Relaxed surfaces of In3Li7Au6Sn3Mg3Na2 (P3m1)

Miller indices refer to the conventional cell with roughly a = 4.7 Å, c = 23.0 Å. A slab's termination, or an adsorbate's site, needn't be the most stable one. Unless it was free, the lattice is the bulk crystal's, which may come from another functional.

A (0001) slab (6 Au, 3 In, 7 Li, 3 Mg, 2 Na and 3 Sn atoms), relaxed in r2SCAN+rVV10 with the first 15 atoms held:
24
Lattice="4.6629 0 0 -2.3315 4.0382 0 0 0 37.0986" pbc="T T F"
Li 0 0 11.622
Au 0 2.692 12.588
Sn 2.331 1.346 13.488
Li 0 0 14.271
Mg 0 2.692 15.36
Au 2.331 1.346 16.295
Mg 0 0 17.347
Au 0 2.692 18.026
Mg 2.331 1.346 19.092
Au 0 0 20.302
Sn 0 2.692 21.006
Li 2.331 1.346 22.043
Li 0 0 23.027
Au 0 2.692 23.908
Sn 2.331 1.346 24.794
Na 2.331 1.346 7.165
In 0 0 8.714
In 0 2.692 9.731
Li 2.331 1.346 10.588
Li 0 0 25.563
Li 0 2.692 26.643
Au 2.331 1.346 27.611
In 0 0 28.297
Na 0 2.692 29.826

A (11-20) slab (30 Au, 15 In, 35 Li, 15 Mg, 10 Na and 15 Sn atoms), relaxed in r2SCAN+rVV10 with the first 24 atoms held:
120
Lattice="8.0764 0 0 0 23.2091 0 0 0 24.1459" pbc="T T F"
In 4.038 0.085 12.073
In 6.73 1.166 12.073
Li 1.346 2.047 12.073
Li 4.038 3.018 12.073
Au 6.73 3.983 12.073
Sn 1.346 4.883 12.073
Li 4.038 5.667 12.073
Mg 6.73 6.756 12.073
Au 1.346 7.691 12.073
Mg 4.038 8.743 12.073
Au 6.73 9.422 12.073
Mg 1.346 10.488 12.073
Au 4.038 11.698 12.073
Sn 6.73 12.401 12.073
Li 1.346 13.438 12.073
Li 4.038 14.422 12.073
Au 6.73 15.303 12.073
Sn 1.346 16.19 12.073
Li 4.038 17.096 12.073
Li 6.73 18.052 12.073
Au 1.346 18.973 12.073
In 4.038 19.856 12.073
Na 6.73 21.084 12.073
Na 1.346 22.015 12.073
Na 5.609 21.836 5.208
Na 0.933 21.652 6.791
In 3.708 0.056 7.127
In 6.496 1.1 7.155
Li 1.144 2.022 7.206
Li 3.843 5.854 7.192
Sn 6.617 12.149 7.206
Sn 1.324 4.877 7.264
Li 1.117 13.372 7.303
Sn 1.316 16.096 7.304
In 4.04 19.999 7.288
Mg 6.87 6.667 7.434
Mg 4.059 8.816 7.427
Li 4.063 2.998 7.53
Mg 1.32 10.413 7.513
Li 4.082 14.268 7.52
Li 6.886 17.984 7.481
Au 1.426 7.637 7.633
Au 6.798 9.339 7.569
Li 3.838 17.212 7.586
Au 6.891 3.801 7.718
Au 3.97 11.539 7.65
Au 1.551 18.775 7.74
Au 6.924 14.98 7.817
Na 5.447 21.956 9.354
In 8.069 0.06 9.527
In 7.966 19.963 9.58
Na 2.613 21.144 9.635
In 2.709 1.173 9.666
Li 5.469 1.994 9.719
Au 2.621 3.991 9.734
Sn 5.308 4.853 9.698
Li 0.026 5.562 9.734
Au 7.997 11.696 9.718
Li 5.513 13.366 9.693
Au 2.665 15.374 9.724
Sn 5.363 16.17 9.737
Li 0.069 17.097 9.737
Au 5.34 18.951 9.685
Mg 2.721 6.739 9.784
Au 5.399 7.647 9.767
Mg 0.032 8.697 9.808
Au 2.736 9.459 9.831
Mg 5.431 10.469 9.798
Sn 2.616 12.496 9.768
Li 0.091 2.949 9.854
Li 0.121 14.377 9.933
Li 2.71 18.078 9.942
Li 0.121 14.377 14.213
Li 2.71 18.078 14.204
Li 0.091 2.949 14.292
Mg 0.032 8.697 14.338
Au 2.736 9.459 14.315
Mg 5.431 10.469 14.348
Li 5.469 1.994 14.427
Au 2.621 3.991 14.412
Sn 5.308 4.853 14.448
Li 0.026 5.562 14.412
Mg 2.721 6.739 14.362
Au 5.399 7.647 14.379
Au 7.997 11.696 14.428
Sn 2.616 12.496 14.378
Au 2.665 15.374 14.422
Sn 5.363 16.17 14.409
Li 0.069 17.097 14.409
In 2.709 1.173 14.48
Li 5.513 13.366 14.453
Au 5.34 18.951 14.461
Na 2.613 21.144 14.511
In 8.069 0.06 14.619
In 7.966 19.963 14.566
Na 5.447 21.956 14.792
Au 6.924 14.98 16.328
Au 6.891 3.801 16.428
Au 1.551 18.775 16.406
Au 1.426 7.637 16.513
Au 3.97 11.539 16.495
Li 4.063 2.998 16.616
Au 6.798 9.339 16.577
Mg 1.32 10.413 16.633
Li 4.082 14.268 16.626
Li 3.838 17.212 16.56
Mg 6.87 6.667 16.712
Mg 4.059 8.816 16.719
Li 6.886 17.984 16.665
Li 1.117 13.372 16.843
Sn 1.316 16.096 16.842
Li 1.144 2.022 16.94
Sn 1.324 4.877 16.882
Sn 6.617 12.149 16.94
In 4.04 19.999 16.858
In 3.708 0.056 17.019
In 6.496 1.1 16.99
Li 3.843 5.854 16.954
Na 0.933 21.652 17.355
Na 5.609 21.836 18.937

A (01-12) slab (18 Au, 9 In, 21 Li, 9 Mg, 6 Na and 9 Sn atoms), relaxed in r2SCAN+rVV10 with the first 24 atoms held:
72
Lattice="4.6629 0 0 0 24.5742 0 0 0 25.4486" pbc="T T F"
Li 2.331 4.177 11.224
Mg 0 8.15 11.267
Mg 2.331 12.117 11.311
Li 0 16.275 11.29
Na 0 24.331 11.337
Li 2.331 20.146 11.368
In 2.331 1.407 12.188
Au 0 5.532 12.178
Au 2.331 9.475 12.231
Au 0 13.702 12.185
Au 2.331 17.55 12.271
Au 0 21.459 12.336
In 0 2.871 13.104
Sn 2.331 6.824 13.153
Mg 0 10.911 13.156
Sn 2.331 14.809 13.225
Sn 0 18.83 13.251
In 2.331 22.734 13.318
Li 2.331 4.146 14.085
Li 0 8.006 14.167
Au 2.331 11.995 14.204
Li 0 16.231 14.156
Li 2.331 20.128 14.225
Na 0 24.337 14.185
Na 2.331 22.599 6.892
Li 0 2.914 7.518
Mg 2.331 6.904 7.642
Mg 0 10.774 7.692
Li 2.331 14.835 7.726
Li 0 18.754 7.758
In 0 24.435 8.153
Au 0 8.141 8.506
Au 2.331 12.133 8.482
Au 2.331 4.126 8.639
Au 0 16.161 8.775
Au 2.331 20.127 8.764
In 2.331 1.385 8.913
In 0 21.535 9.058
Sn 0 5.451 9.22
Mg 2.331 9.522 9.279
Sn 0 13.447 9.282
Sn 2.331 17.478 9.323
Li 0 2.708 10.211
Na 2.331 22.965 10.224
Li 2.331 6.653 10.384
Li 2.331 14.897 10.407
Li 0 18.972 10.41
Au 0 10.694 10.51
Li 0 5.479 15.026
Mg 0 13.496 14.955
Li 2.331 17.585 15.083
Mg 2.331 9.477 15.219
Li 0 21.44 15.17
Na 2.331 1.182 15.334
Au 2.331 6.829 15.932
Au 0 10.877 15.966
Au 2.331 15.052 15.951
Au 0 18.827 16.068
Au 2.331 22.788 16.208
In 0 2.755 16.44
Sn 0 8.317 16.976
Mg 2.331 12.187 16.982
Sn 2.331 20.124 16.964
In 2.331 4.293 17.074
Sn 0 16.067 17.081
In 0 24.11 17.144
Au 0 13.356 17.546
Li 0 5.683 17.775
Li 2.331 17.462 17.906
Li 0 21.293 17.963
Li 2.331 7.736 18.401
Na 2.331 1.365 18.568

A (11-21) slab (30 Au, 15 In, 35 Li, 15 Mg, 10 Na and 15 Sn atoms), relaxed in r2SCAN+rVV10 with the first 45 atoms held:
120
Lattice="8.0764 0 0 4.0382 23.3259 0 0 0 26.326" pbc="T T F"
Au 4.038 10.94 11.018
Sn 6.73 11.64 11.089
Li 9.423 12.672 11.192
Li 4.038 13.651 11.291
Au 6.73 14.528 11.379
Sn 9.423 15.41 11.467
Li 4.038 16.311 11.558
Li 6.73 17.262 11.653
Au 9.423 18.179 11.746
In 4.038 19.057 11.834
Na 6.73 20.28 11.957
Na 9.423 21.205 12.05
In 4.038 22.478 12.177
In 2.692 0.228 12.286
Li 5.384 1.105 12.374
Li 8.076 2.07 12.471
Au 2.692 3.031 12.567
Sn 5.384 3.927 12.657
Li 8.076 4.706 12.735
Mg 2.692 5.79 12.844
Au 5.384 6.72 12.938
Mg 8.076 7.767 13.043
Au 2.692 8.443 13.111
Mg 5.384 9.503 13.217
Au 8.076 10.707 13.338
Sn 2.692 11.407 13.409
Li 5.384 12.439 13.512
Li 8.076 13.418 13.61
Au 2.692 14.295 13.699
Sn 5.384 15.177 13.787
Li 8.076 16.078 13.878
Li 10.769 17.029 13.973
Au 5.384 17.946 14.065
In 8.076 18.824 14.154
Na 10.769 20.046 14.276
Na 5.384 20.972 14.369
In 8.076 22.245 14.497
In 10.769 23.321 14.605
Li 1.346 0.872 14.693
Li 4.038 1.837 14.79
Au 6.73 2.798 14.887
Sn 1.346 3.694 14.977
Li 4.038 4.473 15.055
Mg 6.73 5.557 15.164
Au 1.346 6.487 15.257
Na 9.283 21.879 6.85
In 2.607 0.826 7.396
Na 5.945 20.387 7.445
In 4.093 22.978 7.478
Li 5.23 1.819 7.727
Sn 5.422 4.554 7.836
Li 8.004 5.395 7.911
Li 8.19 2.551 8.031
Au 2.915 3.472 8.225
Mg 2.882 6.278 8.231
Mg 8.129 8.333 8.428
Au 5.518 7.208 8.524
Au 2.769 8.913 8.64
Sn 2.646 11.735 8.591
Mg 5.402 9.95 8.66
Li 5.229 12.923 8.743
Au 8.088 11.021 8.857
Li 8.146 13.756 9.046
Sn 5.379 15.636 9.063
Au 2.855 14.52 9.336
Li 7.941 16.685 9.275
Li 10.937 17.368 9.402
Na 11.313 20.596 9.351
In 8.214 19.464 9.452
In 7.825 22.533 9.632
Au 5.598 18.308 9.653
In 6.615 0.432 9.864
Li 1.318 1.007 10.023
Au 6.587 3.242 10.207
Li 4.008 2.133 10.27
Sn 1.245 4.076 10.302
Li 4.055 4.79 10.387
Mg 6.755 5.974 10.552
Au 1.366 6.886 10.628
Mg 4.072 7.956 10.778
Au 6.791 8.67 10.88
Mg 9.489 9.729 10.957
Mg 4.071 7.528 15.296
Au 6.781 8.267 15.35
Mg 9.473 9.271 15.482
Au 3.956 10.508 15.702
Sn 6.651 11.282 15.708
Li 4.174 13.225 15.754
Li 9.559 12.125 15.867
Au 6.732 14.159 16.021
Sn 9.431 14.937 16.1
Li 6.815 16.94 16.119
Li 4.155 16.001 16.155
Au 9.609 17.705 16.356
In 4.218 18.861 16.549
Au 2.846 2.498 16.935
Li 8.138 1.59 16.982
Na 8.993 20.717 16.95
In 3.854 21.957 17.038
In 6.571 23.073 17.023
Li 5.25 0.662 17.171
Sn 5.391 3.479 17.433
Au 5.446 6.252 17.37
Mg 2.836 5.248 17.509
Li 7.957 4.362 17.562
Au 2.749 7.903 17.589
Mg 8.083 7.362 17.687
Au 7.987 10.081 17.719
Mg 5.347 8.981 17.754
Au 2.831 13.467 17.905
Li 8.106 12.726 18.115
Sn 2.559 10.639 18.244
Li 5.131 11.877 18.26
Li 7.835 15.492 18.354
Li 2.826 16.21 18.427
Au 5.483 17.276 18.364
Sn 5.31 14.579 18.491
In 8.009 18.263 18.548
Na 6.034 20.595 18.946
Na 10.905 19.328 19.298

A (11-22) slab (30 Au, 15 In, 35 Li, 15 Mg, 10 Na and 15 Sn atoms), relaxed in r2SCAN+rVV10 with the first 52 atoms held:
120
Lattice="8.0764 0 0 0 23.6729 0 0 0 27.8575" pbc="T T F"
Au 6.73 8.778 11.535
Na 2.692 20.671 11.546
Mg 1.346 9.823 11.745
Na 5.384 21.583 11.73
Au 4.038 11.009 11.983
In 0 22.838 11.982
Sn 6.73 11.699 12.122
In 2.692 0.225 12.194
Li 1.346 12.716 12.326
Li 5.384 1.089 12.368
Li 4.038 13.68 12.52
Li 0 2.04 12.559
Au 2.692 2.987 12.749
Au 6.73 14.544 12.693
Sn 5.384 3.869 12.927
Sn 1.346 15.414 12.868
Li 4.038 16.302 13.047
Li 0 4.637 13.081
Li 6.73 17.239 13.235
Mg 2.692 5.705 13.296
Au 1.346 18.143 13.416
Au 5.384 6.621 13.48
In 4.038 19.007 13.59
Mg 0 7.653 13.687
Au 2.692 8.319 13.821
Na 6.73 20.212 13.832
Mg 5.384 9.364 14.031
Na 1.346 21.124 14.015
Au 0 10.55 14.269
In 4.038 22.378 14.267
Sn 2.692 11.24 14.408
In 6.73 23.438 14.48
Li 5.384 12.256 14.612
Li 1.346 0.63 14.654
Li 4.038 1.581 14.845
Li 0 13.221 14.806
Au 6.73 2.528 15.035
Au 2.692 14.085 14.979
Sn 1.346 3.41 15.213
Sn 5.384 14.954 15.154
Li 0 15.843 15.332
Li 4.038 4.178 15.367
Li 2.692 16.779 15.521
Mg 6.73 5.246 15.581
Au 5.384 17.683 15.702
Au 1.346 6.162 15.765
In 0 18.548 15.876
Mg 4.038 7.194 15.973
Au 6.73 7.86 16.107
Na 2.692 19.753 16.118
Mg 1.346 8.905 16.316
Na 5.384 20.665 16.301
Li 5.92 7.261 6.715
In 7.698 0.977 7.082
In 2.374 1.25 7.65
Li 5.167 2.185 7.717
Li 0.11 3.749 8.104
Sn 5.486 4.931 8.263
Au 2.962 3.801 8.526
Mg 2.759 6.559 8.788
Na 5.383 20.082 8.841
Na 0.956 22.073 8.885
Au 5.333 7.583 9.148
Mg 8.046 8.574 9.101
Au 2.676 9.165 9.353
Mg 5.338 10.274 9.485
In 3.927 23.219 9.461
Sn 2.619 12 9.639
In 6.665 0.621 9.801
Au 8.031 11.27 9.79
Li 5.203 13.202 9.904
Li 1.21 1.636 10.189
Li 0.057 13.969 10.28
Li 4.075 2.355 10.419
Au 6.678 3.412 10.463
Sn 5.336 15.876 10.482
Sn 1.31 4.392 10.657
Au 2.83 14.683 10.653
Li 4.127 5.019 10.758
Mg 6.798 6.125 10.924
Li 7.908 16.878 10.862
Li 2.813 17.512 11.018
In 7.989 19.679 11.131
Au 1.339 7.102 11.276
Au 5.496 18.467 11.318
Mg 4.024 8.111 11.479
Au 3.93 10.074 16.583
Sn 6.652 10.81 16.666
In 8.067 21.814 16.815
Li 5.315 0.294 16.947
Li 4.166 12.71 16.875
Li 0.117 1.127 17.045
Li 1.447 11.73 16.957
In 2.705 22.894 17.04
Au 2.842 2.033 17.065
Au 6.722 13.586 17.248
Sn 1.321 14.467 17.493
Li 6.746 16.203 17.468
Li 4.125 15.274 17.586
Sn 5.403 2.979 17.655
Li 7.983 3.845 17.831
Mg 2.853 4.722 17.907
Au 5.461 5.728 17.872
Au 1.364 17.192 17.973
In 4.023 18.175 18.205
Mg 0.01 6.833 18.321
Au 2.73 7.361 18.289
Mg 5.343 8.395 18.566
Au 7.993 9.578 18.651
In 7.108 18.664 18.876
Sn 2.586 10.065 19.137
Au 2.995 12.949 19.101
Li 5.22 11.225 19.231
Na 1.711 20.278 19.159
Li 0.096 12.293 19.32
Na 5.531 21.499 19.31
Au 5.488 16.492 19.694
Li 7.916 15.493 19.762
Sn 5.521 13.835 19.864
Li 2.933 15.646 19.885

A (11-23) slab (30 Au, 15 In, 35 Li, 15 Mg, 10 Na and 15 Sn atoms), relaxed in r2SCAN+rVV10 with the first 45 atoms held:
120
Lattice="8.0764 0 0 4.0382 24.2401 0 0 0 25.9917" pbc="T T F"
Mg 9.423 9.369 11.034
Li 10.769 17.284 10.984
Li 8.076 1.544 11.11
Au 5.384 18.166 11.25
Au 2.692 2.468 11.389
Au 4.038 10.528 11.383
In 8.076 19.011 11.504
Sn 5.384 3.33 11.649
Sn 6.73 11.201 11.586
Li 8.076 4.08 11.875
Li 9.423 12.194 11.885
Na 10.769 20.187 11.859
Na 5.384 21.078 12.127
Mg 2.692 5.123 12.189
Li 4.038 13.136 12.169
Au 6.73 13.98 12.423
Au 5.384 6.018 12.459
In 8.076 22.303 12.496
Sn 9.423 14.829 12.679
Mg 8.076 7.025 12.762
In 10.769 23.338 12.808
Li 4.038 15.696 12.94
Au 2.692 7.676 12.958
Li 5.384 24.182 13.063
Li 6.73 16.611 13.216
Li 4.038 0.871 13.343
Mg 5.384 8.696 13.266
Au 9.423 17.494 13.482
Au 6.73 1.796 13.621
Au 8.076 9.855 13.615
In 4.038 18.338 13.736
Sn 2.692 10.528 13.818
Sn 1.346 2.657 13.881
Li 4.038 3.407 14.107
Li 5.384 11.521 14.117
Na 6.73 19.515 14.091
Mg 6.73 4.45 14.421
Li 8.076 12.463 14.401
Na 9.423 20.406 14.359
Au 1.346 5.345 14.691
Au 2.692 13.307 14.655
In 4.038 21.631 14.729
Sn 5.384 14.156 14.911
Mg 4.038 6.353 14.994
In 6.73 22.665 15.041
Na 5.197 22.664 7.125
Li 6.221 4.819 7.291
Li 8.817 13.296 7.616
Na 9.976 21.239 7.569
Mg 2.751 6.543 7.898
In 8.044 23.757 7.934
In 6.614 0.626 8.042
Sn 9.444 16.157 8.015
Au 5.343 7.229 8.309
Mg 8.044 8.377 8.323
Li 4.609 13.75 8.327
Li 1.189 1.474 8.46
Au 6.955 15.307 8.452
Li 3.966 16.983 8.476
Au 2.716 9.073 8.615
Mg 5.404 10.104 8.866
Li 6.902 17.993 8.868
Li 4.171 2.205 9.05
Au 8.131 11.017 9.195
Sn 2.74 11.819 9.242
Au 9.636 18.651 9.194
In 4.19 19.797 9.215
Au 6.865 3.11 9.302
Sn 1.442 4.115 9.294
Na 7.251 21.066 9.4
Li 4.234 4.867 9.594
Mg 6.904 5.805 9.947
In 11.891 22.922 10.027
Li 7.879 13.558 10.11
Au 2.518 14.612 10.121
Au 1.402 6.708 10.361
Sn 5.256 15.441 10.524
In 6.621 24.056 10.48
Mg 4.053 7.753 10.609
Li 5.378 0.373 10.736
Li 8.141 16.271 10.699
Au 6.757 8.377 10.807
Au 6.777 7.009 15.17
Li 8.12 15.189 15.157
Li 2.758 15.998 15.312
Li 9.462 23.577 15.283
Li 8.142 0.412 15.358
Mg 1.419 8.088 15.418
Au 5.576 16.842 15.604
Au 2.678 1.128 15.831
Au 4.056 9.151 15.816
Sn 5.376 2.049 16.1
Sn 6.779 9.819 16.074
In 8.217 17.923 16.083
Li 2.176 11.007 16.447
Mg 2.739 3.755 16.743
Au 5.353 4.768 16.8
Au 6.628 12.522 16.761
Na 4.88 19.565 16.834
Mg 8.081 5.475 17.208
Sn 9.244 13.414 17.184
Li 3.953 13.563 17.23
In 7.814 20.858 17.206
Au 2.687 6.365 17.281
In 10.572 21.832 17.353
Li 6.778 15.029 17.529
Li 5.183 23.051 17.516
Au 6.837 0.25 17.552
Au 9.474 16.058 17.585
Mg 5.395 7.367 17.689
Li 8.162 23.934 17.661
Au 8.192 8.208 17.774
Sn 0.931 1.832 17.904
In 4.055 16.542 17.909
Li 4.869 10.759 17.975
Sn 2.723 8.86 18.395
Li 6.49 2.997 18.533
Li 8.268 10.911 18.459
Na 10.096 18.954 18.608
Na 6.854 17.862 18.899

A (11-21) slab (30 Au, 15 In, 35 Li, 15 Mg, 10 Na and 15 Sn atoms), relaxed in r2SCAN+rVV10 with the first 44 atoms held:
120
Lattice="8.0764 0 0 4.0382 23.3259 0 0 0 26.3109" pbc="T T F"
Li 4.038 14.117 11.055
Au 6.73 14.994 11.143
Sn 9.423 15.876 11.231
Li 4.038 16.777 11.322
Li 6.73 17.728 11.418
Au 9.423 18.645 11.51
In 4.038 19.523 11.598
Na 6.73 20.746 11.721
Na 9.423 21.671 11.814
In 4.038 22.944 11.942
In 2.692 0.694 12.05
Li 5.384 1.571 12.138
Li 8.076 2.536 12.235
Au 2.692 3.497 12.331
Sn 5.384 4.393 12.421
Li 8.076 5.172 12.499
Mg 2.692 6.256 12.608
Au 5.384 7.186 12.702
Mg 8.076 8.233 12.807
Au 2.692 8.909 12.875
Mg 5.384 9.969 12.981
Au 8.076 11.173 13.102
Sn 2.692 11.873 13.173
Li 5.384 12.905 13.276
Li 8.076 13.884 13.375
Au 2.692 14.761 13.463
Sn 5.384 15.643 13.551
Li 8.076 16.544 13.642
Li 10.769 17.495 13.737
Au 5.384 18.412 13.829
In 8.076 19.29 13.918
Na 10.769 20.513 14.04
Na 5.384 21.438 14.133
In 8.076 22.711 14.261
In 6.73 0.461 14.369
Li 1.346 1.338 14.457
Li 4.038 2.303 14.554
Au 6.73 3.264 14.651
Sn 1.346 4.16 14.741
Li 4.038 4.939 14.819
Mg 6.73 6.023 14.928
Au 1.346 6.953 15.022
Mg 4.038 8 15.127
Au 6.73 8.676 15.195
Li 6.397 6.824 6.077
Na 6.321 21.097 7.266
In 2.033 1.077 7.55
Li 4.956 2.024 7.513
Sn 5.364 4.846 7.724
Li 8.084 3.353 7.773
Mg 2.697 6.577 8.019
Au 2.838 3.707 8.076
Mg 8.021 8.699 8.21
Au 5.283 7.651 8.25
Sn 2.576 12.133 8.304
Au 2.679 9.252 8.377
Mg 5.321 10.379 8.428
Li 5.138 13.387 8.439
Au 8.008 11.431 8.654
Li 8.116 14.182 8.817
Sn 5.364 16.107 8.84
Li 7.931 17.135 9.028
Na 11.413 21.234 9.008
Au 2.838 14.949 9.096
Li 10.954 17.861 9.174
In 8.276 19.909 9.293
In 8.091 23.007 9.285
Au 5.613 18.816 9.388
In 6.776 0.933 9.585
Li 1.287 1.968 10.046
Li 4.078 2.589 10.085
Au 6.649 3.674 10.066
Sn 1.25 4.702 10.095
Li 4.05 5.267 10.168
Mg 6.751 6.428 10.181
Au 1.322 7.436 10.462
Mg 4.026 8.439 10.567
Au 6.73 9.112 10.653
Mg 9.433 10.209 10.714
Au 3.929 11.428 10.746
Sn 6.629 12.166 10.852
Li 9.495 13.088 10.905
Mg 9.449 9.734 15.247
Au 3.96 10.936 15.437
Sn 6.662 11.719 15.476
Li 4.149 13.615 15.485
Li 9.553 12.587 15.637
Au 6.674 14.579 15.839
Sn 9.381 15.363 15.857
Li 4.1 16.282 15.911
Li 6.715 17.309 15.893
Au 9.374 18.098 16.181
In 3.943 19.099 16.335
Na 9.404 21.043 16.447
Na 6.577 20.361 16.496
Au 2.847 3.003 16.714
Li 8.197 2.089 16.768
Li 5.361 1.184 16.882
In 2.698 0.215 17.024
In 3.917 22.435 16.956
Sn 5.403 3.974 17.201
Au 5.462 6.738 17.159
Li 7.988 4.844 17.31
Mg 2.857 5.755 17.281
Au 2.722 8.423 17.407
Mg 8.086 7.854 17.488
Au 8.048 10.591 17.497
Mg 5.349 9.485 17.565
Au 2.913 14.047 17.66
Li 8.172 13.294 17.892
Sn 2.623 11.185 17.989
Li 5.196 12.461 17.969
Li 7.876 16.238 18.119
Li 10.905 16.802 18.191
Au 5.605 17.942 18.205
Sn 5.348 15.197 18.297
In 8.152 18.99 18.642
In 8.999 22.391 19.004
Na 11.112 19.841 19.284
Na 6.049 21.371 19.482

A (10-13) slab (18 Au, 9 In, 21 Li, 9 Mg, 6 Na and 9 Sn atoms), relaxed in r2SCAN+rVV10 with the first 30 atoms held:
72
Lattice="4.6629 0 0 2.3315 26.1807 0 0 0 26.183" pbc="T T F"
Au 4.663 1.04 10.99
Li 4.663 12.785 11.047
Sn 2.331 10.371 11.305
Li 4.663 24.881 11.287
Mg 4.663 8.052 11.613
In 2.331 22.519 11.573
Na 4.663 19.937 11.743
Mg 2.331 5.882 11.999
Au 2.331 17.443 11.96
Mg 4.663 3.497 12.273
Li 4.663 15.156 12.284
Sn 2.331 1.215 12.6
Au 2.331 12.943 12.648
Li 2.331 25.119 12.93
Li 4.663 10.667 12.978
In 4.663 22.854 13.266
Au 2.331 8.501 13.366
Na 2.331 20.139 13.367
Au 4.663 5.861 13.507
In 4.663 17.602 13.561
Au 2.331 3.703 13.899
Li 2.331 15.38 13.92
Li 4.663 1.286 14.155
Sn 4.663 13.107 14.252
Li 2.331 10.917 14.627
Au 4.663 25.352 14.57
Sn 4.663 8.502 14.885
Li 2.331 23.013 14.867
Mg 2.331 6.183 15.193
In 4.663 20.65 15.152
Na 2.331 23.614 6.289
Li 4.663 0.877 7.373
In 4.663 25.259 7.562
Au 2.331 2.24 7.876
Mg 4.663 7.976 8.577
Li 2.331 16.992 8.571
Mg 2.331 5.26 8.707
Au 4.663 18.981 8.733
Sn 4.663 3.192 8.917
Li 2.331 12.188 9.065
Na 4.663 22.233 9.091
Au 4.663 14.832 9.392
In 2.331 24.821 9.471
Li 2.331 0.669 9.749
Au 2.331 7.67 9.88
Au 4.663 10.358 9.94
In 2.331 19.619 9.901
Au 4.663 5.579 10.35
Li 4.663 17.197 10.52
Li 2.331 3.107 10.57
Sn 2.331 14.944 10.643
Mg 4.663 4.054 15.521
Na 2.331 18.046 15.504
Au 4.663 15.598 15.556
Li 2.331 13.247 15.702
Mg 2.331 1.528 15.798
Au 4.663 11.058 16.165
Sn 2.331 25.526 16.339
Li 2.331 8.785 16.645
Li 4.663 23.517 16.617
Au 4.663 6.798 16.975
In 2.331 20.85 16.957
Au 4.663 1.943 17.217
Au 2.331 3.861 17.183
In 2.331 15.573 17.176
Li 4.663 13.4 17.483
Sn 2.331 11.38 17.726
Na 4.663 18.199 17.814
Li 4.663 9.347 18.307
Mg 4.663 4.414 18.496
Sn 2.331 6.435 18.477
Li 2.331 1.624 18.677
